Relaxed point defects in Zn2Cd3Mg3S8 (R3m)

Each is one defect in a periodic cell, named by the atoms that it adds and removes. Nearby atoms may have rearranged, and its site needn't be the most stable one. Unless it was free, the lattice is the bulk crystal's, which may come from another functional.

Zn in place of one S atom (Cd12Mg12S31Zn9, charge -2), relaxed in r2SCAN+rVV10:
64
Lattice="-7.9961 -4.6166 6.5249 0 9.2331 6.5249 -7.9961 4.6166 -6.5249" pbc="T T T"
S -7.989 4.617 -4.134
Zn -8.028 9.173 -3.181
S -12.035 2.281 -1.014
S -7.924 2.216 -0.916
S -3.959 2.286 -0.924
S -10.059 5.907 -0.901
S -5.775 5.905 -0.854
S -7.986 9.296 -0.871
Cd -10 3.479 -0.258
Cd -7.921 6.949 -0.057
Cd -5.942 3.522 -0.048
Zn -8.018 13.819 0.01
Cd -12.018 0.031 0.084
Cd -13.994 3.406 0.079
S -10.156 3.387 2.219
S -7.997 0 2.362
S -6.069 3.5 2.433
S -12 6.923 2.366
S -8.019 6.902 2.425
S -3.99 6.924 2.381
S -4.013 -0.05 2.499
S -10.06 10.436 2.47
S -5.929 10.367 2.54
S -11.971 -0.076 2.597
S -14.055 3.493 2.605
S -1.998 3.517 2.574
Zn -8.242 4.597 2.983
Mg -6.027 1.189 3.244
Mg -2.014 1.161 3.2
Mg -10.007 8.088 3.208
Mg -7.984 11.516 3.178
Mg -8.018 -2.299 3.297
Mg -13.975 1.144 3.259
Mg -9.947 1.2 3.288
Mg -11.953 4.627 3.28
Mg -4.087 4.631 3.298
Mg -6.009 8.016 3.287
Mg -13.975 8.053 3.326
Zn -4.007 11.517 3.283
Zn -8.234 4.227 5.206
S -9.928 8.354 5.619
S -5.743 1.062 5.658
S -9.934 1.293 5.735
S -11.707 4.6 5.726
S -4.261 4.562 5.741
S -6.132 7.993 5.719
S -1.917 8.126 5.691
S -8.027 -2.44 5.751
S -14.089 8.103 5.77
Zn -11.837 2.387 6.513
Zn -4.001 2.356 6.483
Cd -13.82 5.698 6.53
Cd -2.16 5.731 6.462
Cd -4.075 9.167 6.491
Zn -7.945 9.255 6.479
Cd -9.998 -1.053 6.556
Cd -9.454 6.049 6.581
Cd -7.603 2.461 6.777
Cd -6.679 5.528 6.793
S -10.078 5.816 9.114
S -5.947 5.785 9.217
S -7.983 2.169 9.264
Zn -4.004 6.939 9.723
Mg -9.994 3.467 9.768

Zn in place of one S atom (Cd12Mg12S31Zn9, charge -4), loosely relaxed in r2SCAN+rVV10:
64
Lattice="-7.9961 -4.6166 6.5249 0 9.2331 6.5249 -7.9961 4.6166 -6.5249" pbc="T T T"
S -7.996 4.582 -4.14
Zn -11.947 2.342 -3.186
Zn -4.046 2.346 -3.189
S -7.999 9.333 -1.032
S -12.025 2.338 -0.883
S -3.968 2.35 -0.884
S -10.103 5.777 -0.91
S -5.889 5.772 -0.914
S -7.998 2.041 -0.845
Cd -7.992 6.994 -0.205
Cd -9.946 3.419 -0.047
Cd -6.052 3.418 -0.041
Cd -9.962 10.43 0.089
Cd -6.038 10.433 0.088
S -7.993 6.963 2.266
S -7.995 -0.042 2.39
S -10.01 3.412 2.437
S -5.99 3.417 2.443
S -11.984 6.895 2.367
S -4.004 6.894 2.365
S -11.994 -0.063 2.527
S -3.996 -0.062 2.538
S -14.065 3.49 2.482
S -1.927 3.492 2.483
S -10.045 10.372 2.609
S -5.946 10.376 2.607
Mg -13.99 1.159 3.191
Mg -1.999 1.161 3.194
Mg -11.991 4.59 3.24
Zn -8.004 4.56 3.211
Mg -4.002 4.59 3.24
Mg -9.978 1.135 3.299
Mg -6.015 1.137 3.304
Mg -9.951 7.971 3.296
Mg -6.035 7.975 3.294
Mg -13.987 8.054 3.26
Mg -1.999 8.054 3.259
Mg -7.996 11.506 3.268
Zn -8.009 5.483 5.281
S -12.223 4.414 5.649
S -7.993 -2.409 5.706
S -9.946 1.383 5.71
S -6.05 1.392 5.715
S -3.785 4.42 5.652
S -9.874 7.903 5.735
S -6.086 7.938 5.734
S -14.082 8.159 5.718
S -1.901 8.156 5.718
Zn -7.992 -4.6 6.513
Cd -9.952 -0.983 6.46
Cd -6.032 -0.98 6.458
Zn -11.964 2.245 6.47
Zn -4.027 2.248 6.474
Cd -7.996 3.217 6.524
Zn -7.991 9.034 6.512
Cd -11.875 9.199 6.478
Cd -4.089 9.218 6.491
Cd -10.012 5.25 6.735
Cd -5.994 5.292 6.721
S -7.993 2.267 9.055
S -10.129 5.82 9.266
S -5.862 5.818 9.261
Zn -7.995 0.056 9.701
Mg -7.994 6.884 9.773

Zn in place of one S atom (Cd12Mg12S31Zn9, charge +3, atomic moments summing to 0.5 μB), relaxed in r2SCAN+rVV10:
64
Lattice="-7.9961 -4.6166 6.5249 0 9.2331 6.5249 -7.9961 4.6166 -6.5249" pbc="T T T"
Zn -7.995 4.615 -6.492
S -7.995 4.626 -4.139
Mg -9.99 5.753 -3.271
Mg -6.001 5.752 -3.271
Zn -7.995 9.182 -3.228
S -11.985 2.275 -0.954
S -4.004 2.275 -0.954
S -7.995 2.236 -0.87
S -7.996 9.259 -0.902
S -10.128 5.84 -0.816
S -5.861 5.839 -0.815
Cd -7.995 6.912 -0.164
Cd -13.988 3.44 0.031
Cd -2.002 3.441 0.03
Cd -10.012 3.468 -0.017
Cd -5.977 3.467 -0.017
Cd -12.106 0.021 0.079
Cd -3.884 0.02 0.078
Zn -7.996 0.161 0.071
S -7.995 -0.018 2.37
S -12.026 6.911 2.363
S -3.965 6.911 2.363
S -14.049 3.48 2.549
S -9.962 3.473 2.532
S -6.03 3.473 2.532
S -1.941 3.48 2.549
S -10.057 10.444 2.507
S -5.934 10.444 2.507
S -11.975 -0.082 2.556
S -4.016 -0.081 2.556
S -7.996 6.845 2.633
Zn -7.996 4.526 2.733
Mg -9.971 1.119 3.238
Mg -6.019 1.119 3.238
Mg -12.02 4.628 3.228
Mg -3.972 4.628 3.227
Mg -10.116 8.139 3.152
Mg -5.874 8.139 3.152
Mg -7.995 11.564 3.205
Mg -7.996 -2.295 3.296
Mg -13.987 8.056 3.265
Mg -2.003 8.056 3.264
Zn -11.988 11.535 3.254
Zn -4.003 11.535 3.254
Zn -7.995 6.742 5.015
S -9.839 8.146 5.636
S -6.152 8.146 5.637
S -7.995 -2.436 5.713
S -10.106 1.221 5.666
S -5.886 1.22 5.667
S -11.924 4.478 5.663
S -4.067 4.477 5.662
S -14.11 8.123 5.682
S -1.879 8.123 5.681
Zn -11.973 2.312 6.549
Zn -4.018 2.312 6.549
Cd -13.937 5.771 6.516
Cd -2.055 5.771 6.516
Cd -7.996 1.873 6.711
Cd -10.111 5.798 6.664
Cd -5.879 5.799 6.666
S -7.995 2.224 9.125
S -10.031 5.789 9.111
S -5.961 5.789 9.113

Zn in place of one S atom (Cd12Mg12S31Zn9, charge +1, atomic moments summing to 0.5 μB), relaxed in r2SCAN+rVV10:
64
Lattice="-7.9961 -4.6166 6.5249 0 9.2331 6.5249 -7.9961 4.6166 -6.5249" pbc="T T T"
Zn -7.996 4.617 -6.491
S -7.995 4.632 -4.121
Zn -7.996 9.216 -3.244
S -12.034 2.291 -0.957
S -3.957 2.291 -0.957
S -7.996 9.313 -0.9
S -7.995 2.186 -0.844
S -10.138 5.834 -0.828
S -5.852 5.834 -0.828
Cd -7.995 6.951 -0.182
Cd -11.985 -0.021 0.031
Zn -7.995 0.031 0.018
Cd -4.008 -0.022 0.031
Cd -10.02 3.447 -0.022
Cd -5.969 3.448 -0.022
S -7.995 -0.015 2.372
S -12.027 6.922 2.371
S -3.964 6.922 2.372
S -11.942 -0.054 2.543
S -4.049 -0.054 2.542
S -9.929 3.513 2.539
S -6.063 3.514 2.539
S -7.995 6.972 2.49
S -10.073 10.465 2.532
S -5.917 10.464 2.533
S -14.027 3.495 2.574
S -1.964 3.495 2.574
Zn -7.996 4.655 2.883
Mg -13.972 1.141 3.243
Mg -2.018 1.141 3.243
Mg -10.126 8.159 3.22
Mg -5.864 8.159 3.22
Mg -7.995 11.56 3.233
Mg -9.945 1.149 3.284
Mg -6.046 1.15 3.283
Mg -11.991 4.648 3.286
Mg -4.001 4.648 3.287
Mg -14.014 8.07 3.29
Mg -1.977 8.069 3.29
Zn -7.996 6.643 4.889
S -7.996 -2.433 5.712
S -10.005 1.281 5.715
S -5.984 1.278 5.713
S -11.82 4.517 5.721
S -4.171 4.517 5.722
S -9.835 8.004 5.671
S -6.156 8 5.671
S -14.086 8.134 5.719
S -1.905 8.135 5.719
Zn -11.941 2.317 6.519
Zn -4.049 2.317 6.518
Cd -13.87 5.764 6.532
Cd -2.122 5.765 6.532
Cd -9.956 -1.097 6.567
Cd -6.035 -1.098 6.567
Cd -7.993 2.61 6.597
Cd -9.514 5.212 6.572
Cd -6.478 5.208 6.576
S -10.013 5.771 9.02
S -5.977 5.772 9.021
S -7.995 2.209 9.127
Zn -11.935 6.925 9.746
Zn -4.054 6.926 9.746
Mg -7.995 6.912 9.798

Zn in place of one S atom (Cd12Mg12S31Zn9, charge -1, atomic moments summing to 0.5 μB), relaxed in r2SCAN+rVV10:
64
Lattice="-7.9961 -4.6166 6.5249 0 9.2331 6.5249 -7.9961 4.6166 -6.5249" pbc="T T T"
S -7.994 4.62 -4.138
Zn -7.994 9.229 -3.203
S -12.013 2.293 -0.967
S -3.996 2.286 -0.954
S -7.992 2.275 -0.911
S -10.127 5.951 -0.858
S -5.852 5.951 -0.852
S -7.991 9.322 -0.886
Cd -10.029 3.546 -0.143
Cd -5.969 3.553 -0.12
Cd -12.023 -0.01 0.018
Zn -7.993 0.098 -0.046
Cd -7.991 6.988 0
Zn -7.997 13.802 0.012
Cd -13.976 3.441 0.094
Cd -2.021 3.43 0.087
S -7.992 -0.023 2.355
S -10.034 3.405 2.351
S -5.968 3.418 2.376
S -11.992 6.915 2.372
S -3.99 6.917 2.373
S -12.019 -0.086 2.537
S -3.972 -0.086 2.529
S -7.996 6.804 2.493
S -10.045 10.38 2.494
S -5.942 10.377 2.493
S -14.018 3.522 2.614
S -1.97 3.522 2.61
Zn -8.007 4.441 2.986
Mg -9.987 1.122 3.227
Mg -5.999 1.124 3.228
Mg -1.997 1.163 3.245
Mg -9.983 8.038 3.238
Mg -6.004 8.034 3.235
Mg -13.989 8.053 3.247
Zn -11.962 11.521 3.24
Mg -7.992 11.522 3.176
Mg -7.99 -2.305 3.341
Mg -13.993 1.163 3.252
Mg -11.917 4.631 3.305
Mg -4.065 4.634 3.308
Zn -4.035 11.523 3.254
Zn -8.043 4.334 5.301
S -10.146 1.118 5.663
S -5.835 1.126 5.663
S -11.64 4.605 5.749
S -14.101 8.094 5.69
S -1.892 8.099 5.686
S -9.899 8.245 5.662
S -6.104 8.218 5.66
S -7.993 -2.445 5.781
S -4.337 4.607 5.753
Cd -7.986 2.178 6.538
Zn -11.905 2.396 6.515
Zn -4.07 2.4 6.515
Cd -13.796 5.709 6.487
Cd -2.181 5.716 6.489
Cd -3.986 9.204 6.534
Cd -6.571 5.937 6.731
Cd -9.427 5.985 6.748
S -7.991 2.201 9.085
S -10.066 5.812 9.197
S -5.926 5.801 9.184
Mg -9.99 3.441 9.766

Zn in place of one S atom (Cd12Mg12S31Zn9, charge -3, atomic moments summing to 0.5 μB), relaxed in r2SCAN+rVV10:
64
Lattice="-7.9961 -4.6166 6.5249 0 9.2331 6.5249 -7.9961 4.6166 -6.5249" pbc="T T T"
S -7.995 4.583 -4.145
Zn -11.966 2.334 -3.193
Zn -4.027 2.338 -3.191
S -8.001 9.343 -1.034
S -12.024 2.314 -0.882
S -3.97 2.326 -0.878
S -10.101 5.761 -0.909
S -5.893 5.754 -0.912
S -7.997 2.042 -0.835
Cd -7.993 6.999 -0.249
Cd -9.954 3.408 -0.032
Cd -6.045 3.407 -0.02
Cd -9.959 10.442 0.096
Cd -6.042 10.445 0.092
S -7.99 7.013 2.225
S -7.993 -0.028 2.392
S -11.984 6.899 2.368
S -4.002 6.899 2.365
S -11.969 -0.058 2.546
S -14.06 3.482 2.474
S -9.965 3.458 2.457
S -6.035 3.465 2.469
S -1.931 3.483 2.477
S -4.021 -0.056 2.554
S -10.049 10.381 2.613
S -5.941 10.386 2.609
Zn -8.005 4.728 3.092
Mg -13.984 1.149 3.186
Mg -2.005 1.15 3.19
Mg -11.991 4.594 3.231
Mg -3.999 4.595 3.232
Mg -9.959 1.161 3.306
Mg -6.032 1.164 3.312
Mg -9.959 7.98 3.295
Mg -6.023 7.987 3.292
Mg -13.977 8.068 3.274
Mg -2.009 8.066 3.277
Mg -7.995 11.512 3.275
Zn -8.014 5.404 5.269
S -12.26 4.394 5.635
S -3.751 4.405 5.639
S -7.993 -2.41 5.682
S -9.952 1.372 5.724
S -6.041 1.379 5.731
S -9.868 7.892 5.735
S -6.097 7.923 5.733
S -14.068 8.173 5.731
S -1.913 8.171 5.734
Zn -7.99 -4.589 6.513
Cd -9.949 -1.001 6.459
Cd -6.036 -0.999 6.457
Zn -11.976 2.233 6.475
Zn -4.016 2.243 6.48
Zn -7.991 9.045 6.519
Cd -11.859 9.184 6.516
Cd -4.107 9.201 6.525
Cd -7.994 3.193 6.657
Cd -10.062 5.191 6.688
Cd -5.951 5.235 6.666
S -7.992 2.264 9.12
S -10.122 5.819 9.215
S -5.87 5.819 9.205
Zn -7.995 0.033 9.699
Mg -7.994 6.888 9.753

One Zn vacancy (Cd24Mg24S64Zn15, charge -2), relaxed in r2SCAN+rVV10:
127
Lattice="-7.9961 -4.6166 -13.0498 0 -9.2331 13.0498 -7.9961 4.6166 13.0498" pbc="T T T"
Zn -7.995 -4.61 -13.034
S -7.998 -4.615 -10.666
Mg -7.997 -6.911 -9.773
Mg -9.985 -3.465 -9.772
Mg -6.011 -3.466 -9.773
S -7.993 -7.034 -7.362
S -10.09 -3.399 -7.36
S -5.901 -3.401 -7.362
Zn -7.996 -9.197 -6.501
Zn -11.966 -2.323 -6.499
Zn -4.026 -2.322 -6.499
Cd -9.969 -5.752 -6.393
Cd -6.012 -5.754 -6.391
Cd -7.993 -2.321 -6.385
S -7.998 -9.238 -4.14
S -11.999 -2.308 -4.138
S -3.997 -2.307 -4.138
S -9.997 -5.772 -3.962
S -6.007 -5.765 -3.958
S -7.996 -2.328 -3.953
Mg -7.997 -11.517 -3.279
Mg -10.003 -8.032 -3.3
Mg -5.995 -8.028 -3.302
Mg -11.957 -4.648 -3.299
Mg -4.042 -4.647 -3.298
Mg -13.972 -1.167 -3.278
Mg -9.949 -1.183 -3.295
Mg -6.046 -1.182 -3.293
Mg -2.023 -1.167 -3.278
S -7.99 -4.604 -1.123
S -7.994 -11.668 -0.842
S -10.092 -8.001 -0.839
S -5.901 -8.003 -0.841
S -11.982 -4.733 -0.837
S -4.006 -4.731 -0.836
S -14.106 -1.081 -0.84
S -9.89 -1.095 -0.835
S -6.101 -1.091 -0.832
S -1.885 -1.082 -0.841
Cd -9.969 -10.345 0.015
Cd -6.015 -10.347 0.015
Zn -11.975 -6.91 -0.006
Zn -4.019 -6.909 -0.007
Cd -7.995 -6.787 -0.035
Cd -13.952 -3.453 0.015
Cd -9.886 -3.516 -0.03
Cd -6.097 -3.511 -0.027
Cd -2.032 -3.454 0.017
Cd -11.977 -0.02 0.018
Zn -7.996 -0.019 -0.003
Cd -4.01 -0.019 0.019
S -11.997 -6.925 2.382
S -3.999 -6.924 2.382
S -7.998 0.001 2.386
S -9.942 -10.36 2.545
S -6.054 -10.359 2.545
S -7.998 -6.984 2.519
S -13.946 -3.427 2.545
S -10.051 -3.43 2.523
S -5.944 -3.43 2.526
S -2.049 -3.427 2.546
S -12.001 -0.057 2.547
S -3.994 -0.056 2.548
Mg -9.993 -5.767 3.237
Mg -6.003 -5.767 3.239
Mg -7.998 -2.313 3.241
Mg -11.989 -9.223 3.255
Zn -7.997 -9.215 3.252
Mg -4.006 -9.222 3.255
Mg -13.983 -5.769 3.254
Mg -2.013 -5.769 3.253
Zn -11.984 -2.313 3.252
Zn -4.01 -2.312 3.253
Mg -9.991 1.145 3.257
Mg -6.005 1.145 3.256
S -7.993 -9.246 5.566
S -12.006 -2.294 5.565
S -3.98 -2.294 5.565
S -11.989 -9.361 5.688
S -3.999 -9.361 5.688
S -14.102 -5.697 5.686
S -9.891 -5.709 5.679
S -6.101 -5.707 5.681
S -1.89 -5.699 5.685
S -7.994 -2.43 5.683
S -10.107 1.22 5.689
S -5.884 1.218 5.688
Cd -13.964 -8.058 6.547
Cd -2.019 -8.06 6.548
Cd -11.99 -4.598 6.549
Zn -7.996 -4.617 6.527
Cd -3.998 -4.597 6.549
Cd -9.999 -1.156 6.549
Cd -5.984 -1.159 6.55
Cd -7.994 2.289 6.55
Cd -9.982 -8.081 6.552
Cd -6.002 -8.079 6.55
S -7.999 -4.62 8.901
S -13.948 -8.053 9.073
S -2.048 -8.052 9.073
S -10.064 -8.041 9.07
S -5.933 -8.041 9.07
S -11.991 -4.698 9.066
S -4.007 -4.699 9.065
S -9.926 -1.12 9.068
S -6.073 -1.12 9.067
S -7.998 2.254 9.075
Zn -11.994 -6.925 9.779
Mg -7.998 -6.933 9.763
Zn -4.002 -6.926 9.779
Mg -10.001 -3.462 9.761
Mg -5.997 -3.463 9.76
Zn -7.999 -0.002 9.779
S -12.003 -6.922 12.112
S -3.985 -6.922 12.111
S -7.994 0.019 12.111
S -7.994 -7.05 12.206
S -10.107 -3.39 12.204
S -5.887 -3.394 12.203
Cd -9.982 -5.757 13.053
Cd -6.003 -5.76 13.055
Cd -7.995 -2.31 13.054
S -9.945 -5.74 15.589
S -6.051 -5.739 15.589
S -7.998 -2.368 15.588
Zn -7.997 -4.615 16.309
S -7.994 -4.611 18.638

One Cd vacancy (Cd23Mg24S64Zn16, charge -2), relaxed in r2SCAN+rVV10:
127
Lattice="-7.9961 -4.6166 -13.0498 0 -9.2331 13.0498 -7.9961 4.6166 13.0498" pbc="T T T"
S -8.007 -4.613 -10.676
Mg -7.995 -6.89 -9.814
S -7.987 -7.056 -7.371
S -10.099 -3.391 -7.37
S -5.889 -3.403 -7.396
Zn -7.986 -9.231 -6.485
Cd -9.962 -5.753 -6.508
Cd -6.005 -5.751 -6.494
S -4.001 -2.307 -4.153
S -7.978 -9.241 -4.131
S -11.99 -2.312 -4.146
S -6.046 -5.765 -3.972
S -9.936 -5.749 -3.983
S -7.994 -2.38 -3.983
Mg -11.984 -4.612 -3.273
Mg -4.006 -4.613 -3.27
Mg -5.992 -1.158 -3.273
Mg -7.962 -11.533 -3.158
Mg -9.958 -8.099 -3.246
Mg -5.982 -8.118 -3.154
Zn -7.979 -4.63 -3.246
S -7.996 -4.662 -0.923
S -7.798 -11.599 -0.785
S -5.834 -8.226 -0.78
S -10.074 -8.022 -0.822
S -3.992 -4.75 -0.844
S -11.982 -4.748 -0.842
S -14.098 -1.074 -0.849
S -9.925 -1.059 -0.833
S -6.111 -1.083 -0.837
S -1.885 -1.08 -0.846
Zn -7.986 -13.728 -0.033
Cd -9.801 -10.427 -0.008
Cd -7.846 -7.063 -0.008
Zn -4.088 -6.992 -0.036
Zn -11.954 -6.939 0.006
Cd -5.985 -3.468 -0.005
Cd -13.957 -3.417 0.001
Cd -9.987 -3.437 -0.001
Cd -2.015 -3.443 0.004
S -6.067 -10.342 2.401
S -11.999 -6.918 2.38
S -3.997 -6.915 2.373
S -8.007 0.009 2.376
S -9.944 -10.344 2.538
S -8.003 -6.984 2.537
S -13.943 -3.424 2.534
S -10.056 -3.421 2.532
S -5.946 -3.428 2.534
S -2.051 -3.427 2.54
S -4.003 -0.054 2.533
S -12.013 -0.04 2.506
Mg -9.976 -12.676 3.227
Mg -6.023 -12.591 3.17
Zn -7.9 -9.282 3.205
Mg -4.096 -9.258 3.171
Mg -9.988 -5.777 3.226
Mg -5.995 -5.795 3.226
Mg -2.024 -5.781 3.237
Zn -12.001 -2.266 3.223
Mg -8.001 -2.296 3.234
Zn -3.999 -2.303 3.246
S -8.009 -9.219 5.578
S -11.996 -2.296 5.56
S -3.99 -2.303 5.582
S -11.996 -9.355 5.673
S -3.989 -9.353 5.656
S -14.101 -5.694 5.672
S -9.886 -5.699 5.669
S -6.101 -5.706 5.679
S -1.877 -5.701 5.678
S -7.994 -2.431 5.676
S -10.107 1.229 5.663
S -5.889 1.225 5.675
Zn -11.987 -11.532 6.531
Cd -7.974 -11.536 6.531
Zn -4.015 -11.529 6.513
Cd -5.98 -8.088 6.527
Zn -7.993 -4.621 6.53
Cd -3.988 -4.635 6.543
Cd -9.987 -1.133 6.528
Cd -6.005 -1.141 6.535
Cd -13.979 -8.057 6.554
Cd -10.007 -8.063 6.558
Cd -2.017 -8.069 6.551
Cd -11.992 -4.612 6.552
S -7.988 -4.617 8.903
S -13.931 -8.053 9.06
S -10.05 -8.046 9.081
S -5.936 -8.047 9.065
S -2.034 -8.039 9.074
S -11.981 -4.677 9.054
S -3.987 -4.676 9.068
S -9.94 -1.12 9.053
S -6.048 -1.122 9.06
S -7.997 2.25 9.053
Mg -13.984 -10.377 9.782
Mg -9.997 -10.385 9.785
Mg -2.009 -10.382 9.777
Mg -7.998 -6.923 9.786
Zn -3.982 -6.93 9.802
Mg -9.996 -3.471 9.782
Mg -5.996 -3.47 9.775
Zn -7.999 0.006 9.779
Zn -11.996 -6.92 9.9
S -3.958 -6.89 12.125
S -12.238 -6.761 12.147
S -7.982 0.01 12.104
S -8.028 -7.028 12.218
S -10.094 -3.387 12.202
S -5.872 -3.392 12.205
Zn -8.016 -9.217 13.041
Cd -3.986 -9.222 13.047
Cd -12.032 -9.049 13.003
Cd -10.144 -5.801 13.002
Cd -6.008 -5.769 13.053
Cd -7.999 -2.326 13.055
S -9.961 -5.723 15.557
S -6.061 -5.73 15.585
S -7.995 -2.36 15.587
Mg -10.02 -8.057 16.262
Mg -6.011 -8.075 16.283
Zn -8.029 -4.618 16.278
Mg -3.986 -4.613 16.279
Mg -5.99 -1.148 16.289
S -7.996 -4.601 18.615
Cd -8.004 -6.919 19.579
